Relaxed structures from a DFT study of Cl on O's site in amorphous Ga-Zn oxide (Ga:Zn = 5:1)

They can include metastable forms and reference structures, such as a clean host or a free molecule. Learned potentials proposed many of the starting structures, and made any amorphous part.

A periodic cell (ClGa60O101Zn12, charge -1), relaxed in HSE06:
174
Lattice="12.7669 0 0 0 12.7669 0 0 0 12.7669" pbc="T T T"
O 12.251 12.088 0.016
O 10.897 3.91 0.132
Ga 3.743 7.092 0.082
O 12.18 9.16 0.121
O 5.428 11.508 0.07
O 0.723 5.136 0.156
O 0.539 2.18 0.346
O 7.558 0.481 0.36
Ga 1.33 9.005 0.482
Ga 5.805 9.755 0.461
Ga 11.825 1.008 0.593
Ga 7.103 2.264 0.627
Ga 1.283 11.774 0.664
O 2.694 0.239 0.792
O 10.826 6.537 0.84
Zn 11.006 10.768 0.756
O 5.942 4.072 0.966
O 4.416 8.638 1.047
O 2.833 3.051 1.183
O 8.496 5.667 1.242
O 3.091 5.827 1.26
O 7.412 9.754 1.419
Zn 4.471 12.578 1.383
Zn 8.211 11.732 1.47
Ga 1.762 1.579 1.687
O 0.747 7.653 1.728
Ga 11.681 8.023 1.677
Ga 4.521 3.194 1.83
Ga 1.179 5.859 1.804
Ga 11.242 3.57 1.901
O 1.64 10.309 1.851
O 0.526 0.112 2.103
O 5.246 1.526 2.102
Ga 6.889 5.369 2.078
O 6.374 7.113 2.075
O 11.076 1.75 2.179
O 10.605 9.455 2.16
O 7.886 2.27 2.381
O 0.04 4.249 2.593
Ga 9.858 6.119 2.569
O 9.925 11.941 2.632
Ga 7.56 8.464 2.793
Ga 4.708 7.979 2.889
O 10.008 4.323 3.035
O 4.318 11.39 3.003
O 7.026 12.173 3.049
Ga 3.716 5.871 3.093
Ga 6.688 1.166 3.267
O 11.413 7.003 3.302
Ga 2.743 10.46 3.319
O 4.376 4.117 3.428
O 1.899 5.719 3.514
Ga 10.332 0.693 3.582
O 1.531 1.936 3.602
O 8.652 7.128 3.586
O 7.088 4.45 3.679
O 5.996 9.084 3.692
Ga 10.165 10.407 3.728
Ga 5.924 10.914 3.785
Ga 0.798 0.214 3.877
Ga 8.64 3.337 3.865
O 3.244 8.832 3.947
Ga 0.533 3.412 4.151
O 8.593 9.523 4.323
O 1.827 11.64 4.55
O 11.903 0.324 4.612
O 9.102 1.587 4.634
O 11.69 9.799 4.717
Ga 5.636 3.774 4.759
Ga 11.843 7.967 4.779
O 6.188 1.938 4.874
O 11.766 2.946 5.142
Ga 1.474 6 5.255
Ga 8.785 7.923 5.345
O 9.971 11.521 5.404
O 6.587 11.186 5.518
O 9.063 4.045 5.603
O 1.271 4.212 5.652
O 0.556 7.44 5.661
Zn 3.774 8.605 5.797
Cl 3.58 5.843 5.863
O 10.484 7.463 5.966
O 3.85 10.567 6.089
Ga 8.374 11.008 6.126
Ga 12.04 1.348 6.191
O 4.021 2.663 6.171
O 6.148 4.482 6.341
Ga 11.642 10.922 6.274
Ga 10.636 3.71 6.373
O 7.605 7.035 6.422
Ga 2.171 11.207 6.352
Zn 8.566 1.374 6.652
O 1.047 1.7 6.718
Ga 5.485 1.707 6.658
Ga 2.339 3.042 6.741
Zn 7.991 5.128 6.684
O 0.709 10.177 6.781
Ga 5.364 11.155 6.856
Zn 5.645 6.181 6.955
O 5.224 8.067 7.005
O 8.474 9.378 7.057
O 12.159 12.524 7.203
O 10.536 1.99 7.299
O 2.67 8.184 7.374
O 5.076 0.086 7.487
O 8.174 12.34 7.45
O 6.988 2.133 7.614
O 11 4.976 7.62
Ga 11.053 6.834 7.616
Ga 6.889 8.521 7.643
Ga 0.933 8.577 7.706
O 2.442 12.434 7.679
O 10.974 10.249 7.859
Ga 0.867 0.372 8.267
O 12.615 7.288 8.29
O 6.122 10.253 8.268
O 2.456 3.785 8.419
O 8.085 4.89 8.63
O 4.785 5.936 8.688
Ga 3.737 7.481 8.66
Ga 9.608 9.341 8.737
Zn 6.71 3.583 8.815
O 9.771 7.463 8.819
Ga 3.904 12.606 8.937
Ga 7.536 11.889 9.124
Ga 10.966 1.52 9.154
O 0.029 1.694 9.249
O 7.146 7.651 9.248
Ga 11.636 11.158 9.374
Zn 10.906 4.476 9.477
Ga 3.595 4.787 9.528
O 1.272 8.958 9.624
O 0.588 11.715 9.581
Zn 1.077 3.284 9.658
O 2.516 6.337 9.713
Ga 8.486 6.34 9.66
O 8.424 10.363 9.712
O 3.514 10.955 9.69
O 3.354 1.257 9.824
O 10.568 12.614 9.819
O 10.004 2.821 9.963
O 4.551 8.451 9.987
Ga 5.211 10.171 9.993
O 5.799 11.982 10.072
O 5.236 3.758 10.15
O 10.944 9.719 10.257
Ga 1.831 10.55 10.312
O 7.942 0.291 10.536
O 12.525 4.323 10.516
Ga 1.255 7.332 10.536
Ga 6.032 7.494 10.759
Ga 4.229 2.343 10.928
O 9.976 5.489 10.994
O 2.761 3.587 11.118
O 12.335 6.997 11.178
O 7.509 6.25 11.316
Ga 9.495 12.679 11.417
Ga 11.238 8.427 11.457
O 6.384 9.284 11.493
Zn 8.408 9.722 11.579
Ga 6.367 0.033 11.731
Ga 9.682 3.033 11.775
Zn 6.3 4.688 11.768
O 4.986 6.332 11.774
O 9.465 8.141 11.906
Ga 11.855 5.317 11.962
O 5.451 1.655 12.084
O 7.909 3.311 12.104
O 2.215 7.819 12.114
O 1.769 10.527 12.115
O 10.316 1.318 12.277
Ga 9.117 6.394 12.443
O 9.346 11.204 12.508
Ga 1.655 3.621 12.587
